Relaxed structures: P6422 TaSi2(10-10) on Pm-3m SrTiO3(110)

2 cells of TaSi2(10-10) on 3 of SrTiO3(110), with [0001] along [1-11]; the film is strained by +3.1% and +0.2% in the plane and −0.5% along its normal. The learned potential PET-MAD placed the film on the substrate, for up to three pairs of terminations. DFT then relaxed up to 6 Å on each side of the interface, with the rest of the substrate held and the rest of the film rigid, and the same atoms of each slab alone.

The strained slab of P6422 TaSi2(10-10) alone (36 Si and 18 Ta atoms), relaxed in r2SCAN+rVV10:
54
Lattice="3.902 5.5182 0 -7.804 5.5182 0 0 0 24" pbc="T T F"
Ta 0.57 2.866 6.478
Ta -3.332 5.626 6.478
Si -1.599 1.681 6.829
Si 2.739 4.054 6.831
Si -5.501 4.442 6.829
Si -1.163 6.815 6.831
Si -1.38 4.248 7.487
Si -5.282 7.007 7.488
Ta -3.639 3.097 8.214
Ta 0.878 5.402 8.214
Ta -7.541 5.856 8.214
Ta -3.024 8.161 8.215
Si 0.57 2.869 9.057
Si -3.331 5.629 9.057
Si -1.643 1.694 9.59
Si 2.784 4.045 9.59
Si -5.545 4.453 9.59
Si -1.118 6.804 9.59
Ta -1.381 4.249 10.297
Ta -5.283 7.008 10.297
Si 0.196 0.355 10.909
Si -3.706 3.114 10.909
Si 0.945 5.384 10.908
Si -2.957 8.143 10.908
Si 0.57 2.869 11.617
Si -3.332 5.628 11.617
Ta -1.705 1.721 12.336
Ta -5.607 4.48 12.336
Ta -1.056 6.777 12.332
Ta -4.958 9.536 12.332
Si -1.38 4.25 13.088
Si -5.282 7.009 13.088
Si -3.604 3.089 13.697
Si 0.842 5.409 13.697
Si -7.506 5.848 13.697
Si -3.06 8.168 13.697
Ta 0.569 2.869 14.344
Ta -3.333 5.628 14.344
Si -1.783 1.73 14.953
Si -5.685 4.489 14.953
Si -0.977 6.765 14.953
Si -4.879 9.524 14.953
Si -1.38 4.248 15.734
Si -5.282 7.007 15.734
Ta 0.209 0.383 16.388
Ta -3.693 3.142 16.388
Ta 0.928 5.351 16.388
Ta -2.974 8.11 16.388
Si 0.572 2.864 17.076
Si -3.33 5.623 17.076
Si -1.715 1.967 17.475
Si -5.617 4.726 17.475
Si -1.045 6.529 17.476
Si -4.947 9.288 17.476

The interface (63 O, 36 Si, 21 Sr, 18 Ta and 21 Ti atoms), relaxed in r2SCAN+rVV10:
159
Lattice="3.902 5.5182 0 -7.804 5.5182 0 0 0 44.8" pbc="T T F"
O -5.85 4.438 6.677
O -1.948 4.438 6.677
O 1.954 4.438 6.677
O 0.002 2.602 7.583
O -3.9 8.12 7.583
O 0.002 8.12 7.583
Ti -1.95 3.034 7.706
Ti 1.952 3.034 7.706
Ti -1.95 8.552 7.706
Sr 0.002 0.075 7.759
Sr -3.901 5.593 7.759
Sr 0.001 5.593 7.759
O -5.852 6.721 8.996
O -1.95 6.721 8.996
O 1.952 6.721 8.996
O -1.952 3.964 9.256
O 1.951 3.964 9.256
O -1.952 9.482 9.256
Sr -3.901 2.793 10.529
Sr 0.001 2.793 10.529
O -3.902 5.501 10.491
O 0 5.502 10.491
Ti -5.851 5.583 10.483
Ti -1.949 5.583 10.483
Ti 1.953 5.583 10.483
Sr -3.901 8.312 10.529
O -3.902 11.02 10.491
O -1.951 1.38 11.876
O -5.853 4.139 11.876
O -1.951 4.139 11.876
O 1.951 4.139 11.876
O -5.853 6.898 11.876
O -1.951 6.898 11.876
Sr 0 0 13.255
O -3.902 2.759 13.255
Ti -1.951 2.759 13.255
O 0 2.759 13.255
Ti 1.951 2.759 13.255
Sr -3.902 5.518 13.255
Sr 0 5.518 13.255
O -3.902 8.277 13.255
Ti -1.951 8.277 13.255
O -1.951 1.38 14.635
O -5.853 4.139 14.635
O -1.951 4.139 14.635
O 1.951 4.139 14.635
O -5.853 6.898 14.635
O -1.951 6.898 14.635
O 0 0 16.015
Sr -3.902 2.759 16.015
Sr 0 2.759 16.015
Ti -5.853 5.518 16.015
O -3.902 5.518 16.015
Ti -1.951 5.518 16.015
O 0 5.518 16.015
Ti 1.951 5.518 16.015
Sr -3.902 8.277 16.015
O -1.951 1.38 17.394
O -5.853 4.139 17.394
O -1.951 4.139 17.394
O 1.951 4.139 17.394
O -5.853 6.898 17.394
O -1.951 6.898 17.394
Sr 0 0 18.774
O -3.902 2.759 18.774
Ti -1.951 2.759 18.774
O 0 2.759 18.774
Ti 1.951 2.759 18.774
Sr -3.902 5.518 18.774
Sr 0 5.518 18.774
O -3.902 8.277 18.774
Ti -1.951 8.277 18.774
O -5.859 4.192 20.115
O -1.948 4.178 20.128
O 1.956 4.203 20.102
O -1.955 1.434 20.246
O -1.949 6.944 20.246
O -5.85 6.953 20.255
Sr -0.023 2.765 21.473
Ti -5.847 5.501 21.533
Ti -1.938 5.5 21.542
Ti 1.948 5.526 21.502
Sr -3.878 8.26 21.463
Sr -0.007 8.273 21.512
O -0.008 0.008 21.568
O -3.9 5.494 21.576
O 0.008 5.495 21.551
O 1.969 3.911 22.735
O -1.925 3.978 22.82
O -1.983 9.452 22.772
O -5.835 6.643 23.135
O -1.926 6.709 23.108
O 1.92 6.682 23.119
Ti 1.941 2.766 24.115
Ti -1.98 2.742 24.239
O -0.009 8.216 24.245
Ti -1.977 8.286 24.219
O 0.034 2.609 24.261
Sr -3.857 5.48 24.32
Sr 3.865 5.514 24.281
O -3.903 8.105 24.281
Sr -0.016 5.502 24.386
O 1.998 4.223 25.373
O -5.9 4.426 25.366
O -1.936 4.279 25.474
Si -2.069 1.628 26.879
Si -1.806 6.946 26.932
Si 1.998 4.14 27.033
Si -5.895 4.547 27.028
Si -1.94 4.279 27.17
Si -5.859 7.092 27.49
Ta -0.228 0.336 28.321
Ta -4.118 3.134 28.316
Ta 0.21 5.517 28.309
Ta -3.656 8.296 28.309
Si -0.053 2.954 28.824
Si -3.853 5.682 28.869
Si -2.178 1.78 29.599
Si -1.719 6.857 29.604
Si 2.167 4.142 29.677
Si -6.065 4.496 29.679
Ta -1.953 4.319 30.346
Ta -5.843 7.081 30.272
Si -0.352 0.442 30.961
Si -4.258 3.182 30.962
Si 0.359 5.456 30.963
Si -3.542 8.198 30.962
Si 0.005 2.935 31.582
Si -3.904 5.703 31.588
Ta -2.274 1.79 32.366
Ta 2.278 4.087 32.362
Ta -6.176 4.549 32.366
Ta -1.624 6.846 32.362
Si -1.947 4.319 33.114
Si -5.849 7.079 33.114
Si -0.275 0.376 33.75
Si -4.177 3.135 33.75
Si 0.277 5.5 33.751
Si -3.625 8.259 33.751
Ta 0 2.938 34.383
Ta -3.902 5.697 34.383
Si -2.312 1.809 35.064
Si 2.317 4.063 35.065
Si -6.214 4.568 35.064
Si -1.585 6.822 35.065
Si -1.947 4.316 35.616
Si -5.849 7.075 35.616
Ta -0.316 0.413 36.444
Ta -4.218 3.172 36.444
Ta 0.319 5.463 36.447
Ta -3.583 8.222 36.447
Si 0.001 2.935 37.212
Si -3.901 5.694 37.212
Si -2.354 1.837 37.819
Si 2.368 4.044 37.823
Si -6.256 4.596 37.819
Si -1.534 6.803 37.823
Ta -1.95 4.32 38.181
Ta -5.852 7.08 38.181

The strained slab of P6422 TaSi2(10-10) alone (36 Si and 18 Ta atoms), relaxed in r2SCAN+rVV10:
54
Lattice="3.902 5.5182 0 -7.804 5.5182 0 0 0 24" pbc="T T F"
Si -2.031 1.888 6.441
Si 2.049 3.948 6.44
Si -5.933 4.647 6.441
Si -1.853 6.707 6.44
Si -1.943 4.297 6.934
Si -5.845 7.057 6.934
Ta -0.284 0.357 7.567
Ta -4.186 3.116 7.567
Ta 0.301 5.478 7.567
Ta -3.601 8.237 7.567
Si 0.008 2.918 8.278
Si -3.894 5.677 8.278
Si -2.216 1.74 8.964
Si 2.232 4.096 8.963
Si -6.118 4.499 8.964
Si -1.669 6.855 8.963
Ta -1.942 4.297 9.66
Ta -5.844 7.056 9.66
Si 0.37 5.41 10.25
Si -3.532 8.17 10.25
Si -0.352 0.423 10.251
Si -4.254 3.183 10.251
Si 0.008 2.917 10.917
Si -3.894 5.676 10.917
Ta -2.267 1.768 11.665
Ta 2.285 4.065 11.661
Ta -6.168 4.527 11.665
Ta -1.617 6.824 11.661
Si -1.94 4.297 12.413
Si -5.842 7.056 12.413
Si -0.268 0.354 13.049
Si -4.17 3.113 13.049
Si 0.284 5.478 13.05
Si -3.618 8.237 13.05
Ta 0.008 2.916 13.682
Ta -3.894 5.675 13.682
Si -2.305 1.787 14.363
Si 2.324 4.041 14.364
Si -6.207 4.546 14.363
Si -1.578 6.8 14.364
Si -1.94 4.294 14.915
Si -5.842 7.053 14.915
Ta -0.309 0.391 15.743
Ta -4.211 3.15 15.743
Ta 0.326 5.441 15.746
Ta -3.576 8.2 15.746
Si 0.008 2.913 16.511
Si -3.894 5.672 16.511
Si -2.347 1.815 17.118
Si 2.376 4.022 17.122
Si -6.249 4.574 17.118
Si -1.527 6.781 17.122
Ta -1.942 4.298 17.48
Ta -5.845 7.058 17.48
